Relaxed point defects in K2SiZn3P4 (Ibam)

Each is one defect in a periodic cell, named by the atoms that it adds and removes. Nearby atoms may have rearranged, and its site needn't be the most stable one. Unless it was free, the lattice is the bulk crystal's, which may come from another functional.

One P vacancy (K12P23Si6Zn18, charge +3), relaxed in r2SCAN:
59
Lattice="0 11.0822 0 8.3767 5.5411 -6.9848 -8.3767 5.5411 -6.9848" pbc="T T T"
P 1.562 17.924 -11.986
P -1.071 9.945 -11.882
P -1.501 15.255 -11.902
Zn -2.826 11.101 -10.587
Zn -2.895 13.735 -10.566
Si 2.773 16.613 -10.57
Zn 0.015 16.672 -10.621
Zn 0.036 19.259 -10.587
Zn 2.796 19.439 -10.556
Si -2.754 16.62 -10.511
Zn -2.834 8.408 -10.438
Zn 3.026 13.848 -10.28
Zn 2.845 10.952 -10.218
Zn -0.182 14.113 -10.247
Si -0.161 10.881 -10.146
P 1.536 15.258 -9.151
P -4.288 9.823 -9.121
P 4.318 12.342 -9.06
P -1.271 12.402 -9.06
P -3.986 15.332 -9.1
P 3.966 17.882 -9.111
P -1.473 17.953 -9.148
P 1.258 9.699 -8.996
K -4.174 6.973 -7.103
K 6.779 6.973 -7.099
K -7.057 9.743 -7.115
K -6.835 15.16 -7.11
K 1.29 6.889 -6.951
K -4.086 12.486 -6.992
K 7.089 12.463 -7.016
K 4.276 15.216 -6.959
K -1.5 9.683 -6.885
K 4.091 9.669 -6.909
K 1.481 12.495 -6.899
K -1.336 15.247 -6.891
P 4.01 6.848 -4.952
P 1.548 4.218 -4.899
P -4.178 4.341 -4.89
P -1.542 6.85 -4.917
P -4.351 9.72 -4.915
P 1.241 9.822 -4.866
P -1.278 12.402 -4.861
P 4.381 12.396 -4.903
Zn -0.005 2.903 -3.479
Zn 0.002 5.54 -3.51
Si 2.784 5.544 -3.532
Si -2.794 5.559 -3.542
Zn 0.028 8.194 -3.486
Zn 2.779 8.448 -3.497
Zn -2.694 8.452 -3.538
Zn -2.797 11.085 -3.46
Si -0.008 11.102 -3.455
Zn 2.803 11.095 -3.46
Zn -2.825 13.738 -3.472
Zn 2.788 13.726 -3.49
P -1.593 4.258 -2.122
P 1.562 6.834 -2.117
P -1.257 9.769 -2.069
P 1.25 12.4 -2.049

One Si vacancy (K12P24Si5Zn18, charge -4), relaxed in r2SCAN:
59
Lattice="0 11.0822 0 8.3767 5.5411 -6.9848 -8.3767 5.5411 -6.9848" pbc="T T T"
P 1.336 12.638 -12.069
P -1.345 20.605 -12.071
P -1.593 15.337 -11.831
P 1.598 17.912 -11.83
Zn -2.858 8.512 -10.57
Zn 2.847 13.672 -10.582
Zn -1.476 11.081 -10.478
Zn 1.634 11.081 -10.481
Zn -0.002 13.849 -10.473
Si -2.864 16.623 -10.477
Zn 0.001 16.623 -10.477
Si 2.869 16.623 -10.477
Zn -0.002 19.394 -10.483
Zn 2.848 8.493 -10.372
Zn -2.859 13.653 -10.383
P -4.328 9.72 -9.094
P 4.307 12.437 -9.103
P 1.598 15.334 -9.125
P -4.174 15.379 -9.076
P -1.595 17.909 -9.123
P 4.176 17.862 -9.074
P 1.334 9.531 -8.891
P -1.346 12.641 -8.884
K -1.486 9.714 -7.101
K 1.48 12.452 -7.097
K 1.353 6.883 -6.993
K -4.279 6.972 -6.969
K -7.024 9.74 -6.977
K 4.098 9.651 -7.001
K 7.02 12.421 -6.977
K -4.103 12.513 -7.01
K 4.274 15.193 -6.959
K -1.355 15.283 -6.993
K 6.891 6.908 -6.866
K -6.897 15.252 -6.875
P -4.07 4.186 -4.868
P 1.572 4.261 -4.871
P -1.578 6.82 -4.872
P 4.048 6.904 -4.875
P -4.201 9.843 -4.896
P 1.178 9.767 -4.911
P 4.203 12.326 -4.892
P -1.182 12.406 -4.907
Zn 2.759 8.438 -3.556
Zn -2.766 13.732 -3.553
Zn 0.001 2.915 -3.487
Si -2.922 5.541 -3.493
Zn -0.001 5.541 -3.492
Si 2.916 5.541 -3.493
Zn 0.001 8.167 -3.498
Zn -2.705 11.082 -3.492
Si 0 11.083 -3.492
Zn 2.71 11.082 -3.492
Zn -2.766 8.433 -3.431
Zn 2.76 13.726 -3.428
P -1.579 4.262 -2.113
P 1.572 6.82 -2.114
P -1.181 9.759 -2.078
P 1.178 12.398 -2.073

One interstitial P atom (K12P25Si6Zn18, charge +1), loosely relaxed in r2SCAN:
61
Lattice="0 11.0822 0 8.3767 5.5411 -6.9848 -8.3767 5.5411 -6.9848" pbc="T T T"
P -1.22 9.79 -11.918
P -1.492 15.342 -11.878
P 1.329 12.378 -11.817
P 1.581 17.927 -11.757
Zn -2.812 11.087 -10.611
Zn -2.782 13.749 -10.556
Zn -2.777 8.425 -10.528
Si -0.01 11.085 -10.488
Zn 0.01 13.968 -10.474
Si -2.771 16.604 -10.473
Zn 2.703 8.517 -10.403
Zn 2.801 11.081 -10.407
Zn 2.81 13.712 -10.4
Si 2.728 16.541 -10.365
Zn -0.012 16.623 -10.4
Zn -0.044 19.292 -10.423
P -4.341 9.8 -9.194
P -1.328 12.376 -9.153
P 4.386 12.332 -9.064
P -4.046 15.271 -9.137
P -1.584 17.927 -9.053
P 1.184 9.824 -9.029
P 1.5 15.259 -8.989
P 3.895 18.005 -8.986
P 4.681 6.494 -6.984
K -4.292 6.899 -6.985
K 1.144 6.941 -6.986
K 7.549 7.144 -6.987
K -1.56 9.696 -6.988
K -6.94 9.803 -6.988
K 4.177 9.772 -6.986
K 1.371 12.43 -6.986
K -4.084 12.483 -6.987
K 7.18 12.465 -6.985
K 4.234 14.652 -6.99
K -6.849 15.204 -6.986
K -1.362 15.189 -6.988
P 1.501 4.176 -4.995
P 3.888 6.924 -4.984
P -1.587 6.845 -4.916
P 1.187 9.817 -4.939
P 4.391 12.331 -4.911
P -4.046 4.187 -4.83
P -4.336 9.801 -4.784
P -1.323 12.373 -4.826
Zn -0.012 5.535 -3.581
Si 2.718 5.458 -3.61
Zn 2.708 8.517 -3.562
Zn 2.807 11.077 -3.561
Zn 2.816 13.707 -3.586
Zn 0.015 2.885 -3.508
Si -2.776 5.52 -3.495
Zn -0.046 8.204 -3.546
Si -0.005 11.083 -3.485
Zn -2.773 8.425 -3.442
Zn -2.805 11.087 -3.366
Zn -2.774 13.745 -3.421
P 1.578 6.844 -2.216
P 1.335 12.38 -2.162
P -1.487 4.256 -2.096
P -1.219 9.796 -2.054

One interstitial P atom (K12P25Si6Zn18, charge +3), loosely relaxed in r2SCAN:
61
Lattice="0 11.0822 0 8.3767 5.5411 -6.9848 -8.3767 5.5411 -6.9848" pbc="T T T"
P -1.218 9.766 -11.918
P 1.308 12.4 -11.886
P -1.454 15.365 -11.891
P 1.571 17.919 -11.73
Zn -2.693 13.773 -10.611
Zn -2.82 8.399 -10.535
Zn 2.695 8.52 -10.475
Zn -2.739 11.026 -10.526
Si 0.013 11.099 -10.546
Zn 2.791 11.097 -10.461
Zn 0.08 14 -10.481
Si -2.793 16.596 -10.506
Zn 2.796 13.728 -10.407
Zn -0.073 19.28 -10.4
Zn -0.01 16.634 -10.342
Si 2.757 16.576 -10.345
P -4.356 9.863 -9.213
P -1.296 12.403 -9.184
P -4.041 15.21 -9.187
P 1.184 9.829 -9.063
P 4.33 12.322 -9.054
P -1.663 17.919 -9.066
P 1.55 15.311 -8.948
P 4.06 17.965 -8.949
P 3.385 6.181 -7.021
K -4.293 6.866 -6.974
K 7.027 6.95 -6.976
K 0.625 7.297 -6.977
K -6.976 9.689 -6.985
K -1.671 9.845 -7.002
K 4.081 9.778 -6.996
K 7.27 12.385 -6.974
K -4.161 12.515 -6.987
K 1.453 12.486 -6.991
K 4.692 14.618 -6.979
K -6.864 15.232 -6.98
K -1.346 15.181 -6.985
P 4.031 6.911 -5.098
P 1.515 4.222 -5.006
P -1.646 6.827 -4.884
P 1.19 9.836 -4.916
P 4.34 12.326 -4.915
P -4.017 4.123 -4.805
P -4.328 9.831 -4.773
P -1.254 12.375 -4.794
Si 2.733 5.519 -3.658
Zn -0.02 5.543 -3.584
Zn -0.065 8.201 -3.556
Zn 2.7 8.519 -3.55
Zn 2.794 13.742 -3.563
Zn 0.072 2.913 -3.452
Si -2.797 5.507 -3.455
Zn 2.788 11.113 -3.509
Zn -2.811 8.393 -3.432
Zn -2.715 11.016 -3.448
Si 0.028 11.093 -3.397
Zn -2.676 13.763 -3.39
P 1.577 6.862 -2.242
P -1.477 4.271 -2.054
P 1.312 12.41 -2.064
P -1.212 9.762 -2.039

One interstitial P atom (K12P25Si6Zn18, charge -1), loosely relaxed in r2SCAN:
61
Lattice="0 11.0822 0 8.3767 5.5411 -6.9848 -8.3767 5.5411 -6.9848" pbc="T T T"
P -1.272 9.787 -11.872
P -1.652 15.299 -11.872
P 1.098 12.483 -11.825
P 1.325 17.804 -11.834
Zn -2.838 8.436 -10.502
Zn -2.83 11.075 -10.499
Zn -2.862 13.724 -10.481
Zn 2.746 13.737 -10.529
Zn -0.109 13.992 -10.472
Zn -0.101 16.549 -10.452
Si -2.856 16.627 -10.491
Si 2.727 16.634 -10.514
Si -0.085 11.104 -10.439
Zn -0.12 19.255 -10.441
Zn 2.492 8.364 -10.328
Zn 2.627 11.101 -10.342
P 4.339 12.29 -9.194
P -4.368 9.774 -9.085
P -1.346 12.395 -9.053
P -4.075 15.327 -9.08
P 1.571 15.314 -9.073
P -1.636 17.914 -9.066
P 4.002 18.005 -9.149
P 1.043 9.797 -8.945
K -7.177 15.188 -7.342
K -1.063 15.22 -7.251
K 1.283 6.981 -6.966
K 6.886 6.954 -6.963
K -7.07 9.669 -6.961
K 4.087 9.683 -7.035
K 4.264 15.25 -7.03
K -4.336 6.766 -6.851
K -1.612 9.713 -6.948
K 1.464 12.467 -6.947
K 7.05 12.47 -6.948
K -4.173 12.604 -6.911
P -5.246 4.148 -5.132
P -3.154 4.128 -5.046
P 1.54 4.236 -4.903
P 4.027 6.82 -4.925
P -1.396 6.988 -4.864
P -4.388 9.802 -4.932
P 1.314 9.788 -4.89
P 4.307 12.412 -4.927
P -1.172 12.361 -4.844
Zn -2.825 11.109 -3.584
Si 2.792 5.537 -3.513
Si -2.566 5.579 -3.474
Zn 0.077 5.567 -3.48
Zn 0.049 8.253 -3.475
Zn 2.818 8.426 -3.522
Zn -2.818 8.458 -3.546
Si 0.028 11.053 -3.486
Zn 2.797 11.094 -3.497
Zn 2.785 13.726 -3.5
Zn 0.042 2.892 -3.449
Zn -2.648 13.693 -3.342
P 1.585 6.853 -2.091
P -1.342 9.815 -2.118
P 1.265 12.367 -2.082
P -1.387 4.279 -1.993

One interstitial P atom (K12P25Si6Zn18, charge +2, atomic moments summing to 0.5 μB), loosely relaxed in r2SCAN:
61
Lattice="0 11.0822 0 8.3767 5.5411 -6.9848 -8.3767 5.5411 -6.9848" pbc="T T T"
P -1.208 9.769 -11.919
P 1.293 12.396 -11.885
P -1.462 15.358 -11.895
P 1.575 17.929 -11.753
Zn -2.753 11.049 -10.567
Zn -2.682 13.774 -10.568
Zn -2.814 8.408 -10.535
Si 0.014 11.092 -10.526
Zn 2.785 11.092 -10.467
Zn 0.072 13.996 -10.485
Si -2.793 16.591 -10.515
Zn 2.716 8.501 -10.423
Zn 2.793 13.728 -10.41
Zn -0.005 16.631 -10.364
Si 2.757 16.589 -10.367
Zn -0.055 19.279 -10.425
P -4.337 9.841 -9.2
P -1.282 12.389 -9.171
P -4.04 15.224 -9.176
P 1.187 9.822 -9.057
P 4.326 12.327 -9.058
P -1.651 17.916 -9.082
P 1.549 15.316 -8.966
P 4.043 17.988 -8.969
P 3.399 6.176 -7.003
K -4.291 6.864 -6.979
K 6.996 6.942 -6.986
K 0.622 7.284 -6.983
K -6.986 9.681 -6.988
K -1.66 9.844 -6.997
K 4.072 9.765 -6.99
K 7.268 12.385 -6.978
K -4.154 12.52 -6.987
K 1.453 12.489 -6.989
K 4.702 14.6 -6.985
K -6.864 15.232 -6.987
K -1.34 15.185 -6.983
P 1.529 4.231 -4.983
P 4.04 6.919 -5.047
P -1.639 6.831 -4.871
P 1.191 9.826 -4.92
P 4.335 12.327 -4.911
P -4.032 4.151 -4.807
P -4.333 9.831 -4.783
P -1.269 12.388 -4.81
Zn -0.011 5.542 -3.562
Si 2.75 5.518 -3.616
Zn 2.717 8.498 -3.576
Zn 2.792 13.73 -3.557
Zn 0.056 2.917 -3.454
Zn -0.049 8.197 -3.541
Zn 2.787 11.093 -3.505
Si -2.8 5.512 -3.448
Zn -2.813 8.411 -3.435
Zn -2.746 11.051 -3.416
Si 0.017 11.091 -3.446
Zn -2.683 13.776 -3.425
P 1.583 6.857 -2.217
P -1.488 4.271 -2.053
P -1.209 9.77 -2.056
P 1.29 12.394 -2.083

One interstitial K atom (K13P24Si6Zn18, charge +1), relaxed in r2SCAN:
61
Lattice="0 11.0822 0 8.3767 5.5411 -6.9848 -8.3767 5.5411 -6.9848" pbc="T T T"
P -1.258 9.768 -11.869
P 1.232 12.376 -11.935
P 1.541 17.911 -11.9
P -1.514 15.311 -11.833
Zn 2.8 13.71 -10.583
Zn 2.798 8.423 -10.538
Si -0.007 11.095 -10.526
Zn 2.793 11.082 -10.542
Zn 0.022 13.95 -10.481
Si -2.783 16.609 -10.453
Zn 0.022 16.615 -10.467
Si 2.803 16.591 -10.541
Zn 0 19.252 -10.487
Zn -2.779 8.448 -10.42
Zn -2.775 11.054 -10.411
Zn -2.777 13.717 -10.43
P 4.344 12.421 -9.161
P 4.067 17.873 -9.166
P 1.236 9.809 -9.149
P -1.216 12.366 -9.073
P 1.595 15.262 -9.135
P -1.543 17.9 -9.07
P -4.33 9.771 -9.009
P -4.029 15.315 -9.05
K 0.719 6.265 -6.985
K -4.255 6.946 -6.986
K 6.875 6.902 -6.985
K 2.678 8.359 -6.987
K -7.101 9.657 -6.988
K -1.467 9.694 -6.986
K 4.752 10.326 -6.987
K -4.161 12.426 -6.985
K 1.506 12.489 -6.987
K 7.269 12.638 -6.983
K -1.505 14.982 -6.988
K 4.304 15.21 -6.986
K -6.837 15.256 -6.987
P -4.33 9.771 -4.963
P -4.037 4.234 -4.922
P -1.549 6.823 -4.902
P -1.215 12.37 -4.901
P 1.59 4.186 -4.837
P 4.066 6.795 -4.809
P 1.238 9.817 -4.82
P 4.345 12.43 -4.808
Zn -2.773 11.051 -3.562
Zn 0.021 2.867 -3.487
Si -2.79 5.525 -3.52
Zn 0.016 5.533 -3.504
Zn 0.001 8.173 -3.486
Zn -2.783 8.447 -3.547
Zn -2.779 13.717 -3.549
Si 2.801 5.509 -3.433
Zn 2.804 8.424 -3.433
Si -0.005 11.098 -3.443
Zn 2.799 11.085 -3.426
Zn 2.798 13.715 -3.389
P -1.517 4.226 -2.139
P 1.542 6.828 -2.076
P -1.256 9.762 -2.101
P 1.233 12.376 -2.035

One interstitial Zn atom (K12P24Si6Zn19, charge +2), loosely relaxed in r2SCAN:
61
Lattice="0 11.0822 0 8.3767 5.5411 -6.9848 -8.3767 5.5411 -6.9848" pbc="T T T"
P -1.226 9.806 -11.889
P -1.497 15.347 -11.883
P 1.3 12.409 -11.849
P 1.558 17.944 -11.84
Zn -2.786 8.437 -10.487
Zn 2.721 8.519 -10.506
Si 0.021 11.104 -10.485
Zn -2.682 13.792 -10.45
Zn 0.058 14.002 -10.465
Si -2.78 16.618 -10.489
Si 2.75 16.587 -10.483
Zn -0.033 19.288 -10.454
Zn -2.737 11.052 -10.446
Zn 2.811 11.109 -10.445
Zn 2.829 13.747 -10.443
Zn -0.007 16.645 -10.432
P 4.052 17.982 -9.164
P -4.336 9.812 -9.104
P 1.23 9.802 -9.063
P -1.245 12.395 -9.088
P 4.367 12.382 -9.074
P -4.03 15.296 -9.105
P -1.589 17.931 -9.076
P 1.573 15.349 -9.026
Zn 3.944 6.687 -6.987
K -4.282 6.929 -6.984
K 0.851 7.039 -6.98
K 7.206 6.976 -6.983
K -7.008 9.716 -6.986
K -1.563 9.758 -6.989
K 4.125 9.931 -6.985
K -4.111 12.505 -6.984
K 1.421 12.489 -6.984
K 7.21 12.454 -6.983
K 4.429 14.789 -6.988
K -6.842 15.235 -6.985
K -1.352 15.196 -6.986
P -4.032 4.219 -4.868
P 1.568 4.265 -4.95
P -1.594 6.853 -4.892
P -4.328 9.818 -4.87
P 1.234 9.809 -4.907
P -1.24 12.396 -4.881
P 4.374 12.387 -4.897
P 4.051 6.905 -4.807
Zn 0.057 2.918 -3.502
Si -2.785 5.536 -3.48
Si 2.745 5.501 -3.494
Zn -0.012 5.562 -3.543
Zn -0.033 8.208 -3.52
Zn -2.786 8.441 -3.478
Zn 2.72 8.518 -3.464
Zn -2.731 11.055 -3.524
Si 0.025 11.103 -3.485
Zn 2.818 11.108 -3.527
Zn 2.827 13.741 -3.536
Zn -2.683 13.792 -3.52
P -1.498 4.262 -2.087
P 1.556 6.856 -2.135
P -1.222 9.801 -2.08
P 1.303 12.404 -2.12

One interstitial Si atom (K12P24Si7Zn18, charge +4), relaxed in r2SCAN:
61
Lattice="0 11.0822 0 8.3767 5.5411 -6.9848 -8.3767 5.5411 -6.9848" pbc="T T T"
P -1.106 9.796 -11.908
P -1.386 15.362 -11.797
P 1.305 12.513 -11.738
P 1.562 17.914 -11.713
Zn -2.774 11.025 -10.662
Zn -2.743 8.409 -10.584
Zn -2.771 13.741 -10.619
Si 0.012 11.126 -10.462
Si -2.79 16.601 -10.492
Zn -0.036 8.234 -10.378
Zn 2.689 8.468 -10.353
Zn 2.794 11.091 -10.401
Zn -0.017 13.986 -10.351
Si 2.813 16.635 -10.354
Zn 2.893 13.729 -10.336
Zn 0.005 16.702 -10.279
P -4.341 9.812 -9.245
P -1.388 12.374 -9.158
P -4.084 15.214 -9.218
P 1.191 9.86 -9.006
P 4.391 12.323 -9.008
P -1.671 17.932 -9.049
P 1.678 15.451 -8.767
P 3.941 17.823 -8.768
Si 2.805 5.551 -6.978
K -4.325 6.909 -6.988
K 7.045 6.997 -6.974
K 0.564 7.554 -6.981
K -6.95 9.666 -6.981
K 4.102 9.722 -6.983
K -1.759 9.88 -6.999
K 7.363 12.308 -6.971
K -4.203 12.52 -6.991
K 1.492 12.465 -6.991
K 5.042 14.634 -6.991
K -1.443 15.185 -6.999
K -6.826 15.278 -6.986
P 1.672 4.364 -5.214
P 3.944 6.749 -5.195
P 1.209 9.859 -4.969
P 4.406 12.323 -4.965
P -1.671 6.845 -4.926
P -4.081 4.121 -4.762
P -1.38 12.353 -4.814
P -4.326 9.8 -4.725
Zn -0.005 5.608 -3.699
Zn -0.039 2.882 -3.598
Si 2.795 5.554 -3.625
Zn -0.036 8.237 -3.597
Zn 2.702 8.455 -3.634
Zn 2.8 11.088 -3.57
Zn 2.911 13.714 -3.616
Si -2.806 5.524 -3.484
Si 0.027 11.118 -3.512
Zn -2.77 2.665 -3.355
Zn -2.742 8.405 -3.393
Zn -2.771 11.027 -3.3
P 1.545 6.836 -2.267
P -1.406 4.296 -2.17
P 1.301 12.519 -2.225
P -1.103 9.798 -2.066

One interstitial Si atom (K12P24Si7Zn18, charge +2), loosely relaxed in r2SCAN:
61
Lattice="0 11.0822 0 8.3767 5.5411 -6.9848 -8.3767 5.5411 -6.9848" pbc="T T T"
P 1.204 12.475 -11.857
P -1.48 15.373 -11.867
P -1.264 9.75 -11.774
P 1.514 17.965 -11.753
Si 1.141 20.284 -11.704
Zn 2.886 11.189 -10.645
Zn -2.776 13.757 -10.514
Si -2.818 16.615 -10.523
Zn 3.168 8.334 -10.383
Zn -2.919 8.417 -10.37
Si -0.056 11.241 -10.446
Zn 2.774 13.786 -10.416
Zn -0.001 14.041 -10.425
Zn -2.842 11.119 -10.29
Zn -0.029 16.597 -10.309
Si 2.813 16.619 -10.286
Zn -0.321 8.072 -10.113
P 1.242 9.714 -9.303
P -4.062 15.315 -9.168
P 4.327 12.367 -9.079
P -4.393 9.773 -9.029
P -1.254 12.436 -9.008
P 1.541 15.328 -8.95
P 4.15 17.873 -8.957
P -1.703 17.802 -8.927
K -6.815 15.286 -7.654
K -4.387 6.931 -6.955
K 6.962 6.913 -7.002
K -7.1 9.732 -7.001
K 4.181 9.686 -6.964
K -4.151 12.523 -6.981
K 1.523 12.49 -6.986
K 7.112 12.519 -7.042
K 4.333 15.191 -6.961
K 1.332 6.938 -6.911
K -1.574 9.682 -6.936
K -1.308 15.202 -6.934
P 1.242 9.782 -4.998
P -3.968 4.219 -4.884
P 1.566 4.271 -4.942
P -1.582 6.848 -4.913
P 4.124 6.794 -4.898
P -1.245 12.397 -4.944
P 4.389 12.424 -4.939
P -4.443 9.861 -4.843
Zn -0.001 8.187 -3.568
Zn 2.803 8.42 -3.606
Si 0.009 11.085 -3.577
Zn 2.799 11.092 -3.627
Zn 2.782 13.743 -3.57
Zn 0.046 2.925 -3.543
Si -2.749 5.545 -3.463
Si 2.8 5.539 -3.519
Zn 0.017 5.555 -3.523
Zn -2.821 8.432 -3.515
Zn -2.775 11.082 -3.548
Zn -2.617 13.723 -3.455
P 1.559 6.854 -2.157
P -1.243 9.78 -2.173
P 1.258 12.408 -2.197
P -1.488 4.259 -2.077

One interstitial Si atom (K12P24Si7Zn18, charge +1, atomic moments summing to 0.5 μB), loosely relaxed in r2SCAN:
61
Lattice="0 11.0822 0 8.3767 5.5411 -6.9848 -8.3767 5.5411 -6.9848" pbc="T T T"
P 1.236 12.442 -11.876
P -1.317 9.756 -11.83
P -1.55 15.312 -11.841
P 1.4 17.72 -11.721
Si 1.438 19.973 -11.698
Si -0.046 11.143 -10.538
Zn 2.889 11.232 -10.549
Zn -2.817 13.729 -10.49
Si -2.845 16.604 -10.496
Zn -2.934 8.443 -10.417
Zn -2.851 11.103 -10.417
Zn 2.782 13.789 -10.425
Zn -0.013 13.969 -10.44
Zn -0.104 16.517 -10.262
Si 2.816 16.586 -10.327
Zn -0.365 19.138 -10.265
Zn 3.284 8.495 -10.16
P 1.263 9.638 -9.361
P -1.251 12.36 -9.067
P 4.376 12.426 -9.053
P -4.097 15.317 -9.128
P -4.401 9.792 -9.044
P 1.538 15.29 -8.965
P 4.159 17.84 -8.982
P -1.712 17.835 -8.945
K -6.891 15.388 -7.586
K 1.316 6.947 -6.956
K 6.925 6.923 -6.97
K -7.111 9.688 -7.001
K -1.561 9.694 -6.979
K 1.514 12.496 -7.024
K 7.139 12.532 -6.985
K -4.363 6.945 -6.934
K 4.177 9.712 -6.92
K -4.208 12.544 -6.943
K -1.328 15.2 -6.949
K 4.324 15.203 -6.945
P 1.252 9.821 -4.995
P -1.243 12.427 -4.969
P 1.559 4.29 -4.943
P 4.049 6.844 -4.907
P -1.524 6.874 -4.913
P -4.386 9.818 -4.865
P 4.366 12.411 -4.93
P -3.951 4.289 -4.809
Zn 0.051 2.955 -3.564
Zn 0.01 8.232 -3.574
Zn 2.777 8.449 -3.578
Zn -2.762 11.108 -3.582
Si 0.007 11.119 -3.587
Zn 2.783 11.121 -3.596
Zn 2.783 13.772 -3.565
Zn 0.028 5.585 -3.508
Si 2.783 5.567 -3.509
Zn -2.791 8.457 -3.538
Zn -2.578 13.757 -3.471
Si -2.7 5.605 -3.433
P -1.24 9.814 -2.186
P 1.242 12.449 -2.202
P -1.464 4.273 -2.059
P 1.546 6.883 -2.133

P in place of one K atom (K11P25Si6Zn18, charge +2), relaxed in r2SCAN:
60
Lattice="0 11.0822 0 8.3767 5.5411 -6.9848 -8.3767 5.5411 -6.9848" pbc="T T T"
P 1.577 17.923 -12.114
P -1.327 9.828 -11.967
P 1.214 12.38 -11.923
P -1.616 15.277 -11.886
Zn -2.85 8.42 -10.572
Zn 2.88 8.505 -10.619
Si -0.014 11.058 -10.559
Zn 2.762 11.108 -10.566
Zn -0.04 16.546 -10.554
Si 2.793 16.564 -10.575
Zn -0.127 19.284 -10.648
Zn 2.743 13.725 -10.527
Zn -0.016 13.931 -10.529
Si -2.838 16.597 -10.517
Zn -2.79 11.045 -10.389
Zn -2.753 13.712 -10.364
P 1.23 9.638 -9.252
P 1.524 15.35 -9.156
P -1.512 17.92 -9.199
P 3.969 17.951 -9.249
P -1.178 12.32 -9.061
P 4.257 12.373 -9.087
P -4.298 9.679 -9.024
P -4 15.356 -8.989
K 1.322 6.92 -6.975
K -4.505 7.065 -6.981
K 7.041 7.133 -6.988
K -1.453 9.583 -6.999
K 4.047 9.615 -6.983
K 1.501 12.403 -6.992
K 6.865 12.391 -6.966
K -3.745 12.567 -6.982
K -6.946 15.3 -6.981
K -1.231 15.307 -6.996
K 4.247 15.306 -6.99
P -6.679 11.157 -6.929
P -4.003 4.304 -4.986
P -4.351 9.757 -4.971
P -1.168 12.339 -4.912
P 4.249 12.34 -4.906
P 1.509 4.24 -4.793
P -1.496 6.812 -4.767
P 3.937 6.839 -4.679
P 1.238 9.622 -4.736
Zn -2.797 11.079 -3.628
Zn -2.743 13.741 -3.6
Zn -2.862 8.426 -3.464
Zn 2.763 13.68 -3.462
Zn -0.002 2.841 -3.42
Si 2.8 5.403 -3.361
Si -2.836 5.518 -3.442
Zn -0.032 5.463 -3.369
Si -0.006 11.05 -3.436
Zn 2.772 11.077 -3.422
Zn -0.108 8.207 -3.339
Zn 2.851 8.479 -3.309
P -1.619 4.203 -2.067
P -1.346 9.812 -2.059
P 1.223 12.341 -2.049
P 1.588 6.751 -1.81

P in place of one K atom (K11P25Si6Zn18, charge +1, atomic moments summing to 0.5 μB), relaxed in r2SCAN:
60
Lattice="0 11.0822 0 8.3767 5.5411 -6.9848 -8.3767 5.5411 -6.9848" pbc="T T T"
P 1.566 17.888 -12.102
P -1.321 9.817 -11.955
P 1.223 12.368 -11.911
P -1.621 15.288 -11.88
Zn 2.869 8.48 -10.634
Zn -0.038 16.573 -10.577
Si 2.808 16.552 -10.581
Zn -0.121 19.264 -10.649
Zn -2.848 8.428 -10.543
Si -0.011 11.049 -10.546
Zn 2.771 11.084 -10.547
Zn 2.765 13.713 -10.522
Zn -0.011 13.94 -10.533
Si -2.835 16.598 -10.491
Zn -2.789 11.056 -10.406
Zn -2.758 13.72 -10.37
P 1.229 9.63 -9.245
P 1.521 15.346 -9.166
P -1.519 17.918 -9.181
P 3.974 17.942 -9.237
P -1.181 12.327 -9.063
P 4.267 12.353 -9.083
P -4.308 9.72 -9.021
P -4.007 15.356 -8.981
K 1.312 6.919 -6.977
K -4.494 7.073 -6.982
K 7.048 7.135 -6.987
K -1.455 9.589 -6.988
K 4.049 9.617 -6.984
P -6.768 11.142 -6.974
K 1.498 12.409 -6.983
K 6.875 12.38 -6.981
K -3.797 12.514 -6.983
K -6.935 15.283 -6.985
K -1.25 15.301 -6.988
K 4.258 15.306 -6.989
P -4.012 4.285 -4.988
P -4.31 9.739 -4.946
P -1.178 12.338 -4.902
P 4.261 12.349 -4.889
P 1.519 4.255 -4.8
P -1.52 6.832 -4.797
P 3.964 6.848 -4.724
P 1.235 9.638 -4.732
Zn -2.785 11.067 -3.564
Zn -2.752 13.733 -3.602
Si -2.834 5.518 -3.478
Zn -0.004 2.859 -3.428
Si 2.805 5.45 -3.379
Zn -0.038 5.495 -3.388
Zn -2.843 8.43 -3.432
Si -0.006 11.051 -3.427
Zn 2.775 11.078 -3.419
Zn 2.766 13.703 -3.448
Zn -0.112 8.188 -3.347
Zn 2.861 8.472 -3.323
P -1.621 4.208 -2.088
P 1.226 12.357 -2.054
P -1.314 9.811 -2.023
P 1.563 6.779 -1.874

P in place of one Zn atom (K12P25Si6Zn17, charge +3), relaxed in r2SCAN:
60
Lattice="0 11.0822 0 8.3767 5.5411 -6.9848 -8.3767 5.5411 -6.9848" pbc="T T T"
P 1.509 17.975 -11.957
P -1.182 9.802 -11.932
P 1.123 12.604 -11.75
P -1.355 15.201 -11.728
Zn -2.805 11.068 -10.719
Si 2.738 16.593 -10.664
Zn -2.746 8.398 -10.508
Si -0.002 11.034 -10.478
Zn -2.993 13.703 -10.48
Zn 3.001 13.719 -10.473
P 0.004 13.985 -10.47
Zn 0.003 16.846 -10.475
Zn -0.001 19.341 -10.475
Zn 2.748 8.403 -10.449
Si -2.728 16.583 -10.29
Zn 2.799 11.085 -10.24
P -4.211 9.856 -9.155
P -1.122 12.596 -9.2
P 1.367 15.204 -9.223
P 3.866 17.768 -9.113
P 1.183 9.802 -9.027
P 4.37 12.417 -9.007
P -4.032 15.272 -9.012
P -1.508 17.971 -8.997
K 6.862 6.934 -7.093
K -7.024 9.698 -7.138
K -6.88 15.21 -7.073
K -4.265 6.966 -7.009
K 4.052 9.641 -6.999
K -4.108 12.503 -6.966
K 7.126 12.467 -7.037
K 4.321 15.18 -6.98
K 1.246 6.925 -6.932
K -1.488 9.675 -6.901
K 1.515 12.473 -6.872
K -1.355 15.24 -6.834
P 4.008 6.87 -4.966
P -4.338 9.744 -4.96
P 1.593 4.2 -4.9
P -1.554 6.824 -4.872
P 1.241 9.805 -4.889
P 4.518 12.222 -4.854
P -1.287 12.406 -4.876
P -4.168 4.325 -4.816
Zn 0.002 2.9 -3.494
Zn 0.001 5.52 -3.496
Si 2.802 5.546 -3.527
Si -2.806 5.555 -3.46
Zn 0.001 8.187 -3.49
Zn 2.714 8.439 -3.499
Zn -2.708 8.45 -3.486
Zn -2.815 11.075 -3.489
Si 0.004 11.109 -3.49
Zn 2.826 11.067 -3.493
Zn -2.862 13.727 -3.492
Zn 2.862 13.722 -3.493
P -1.593 4.201 -2.091
P 1.556 6.813 -2.113
P -1.237 9.803 -2.091
P 1.292 12.4 -2.105
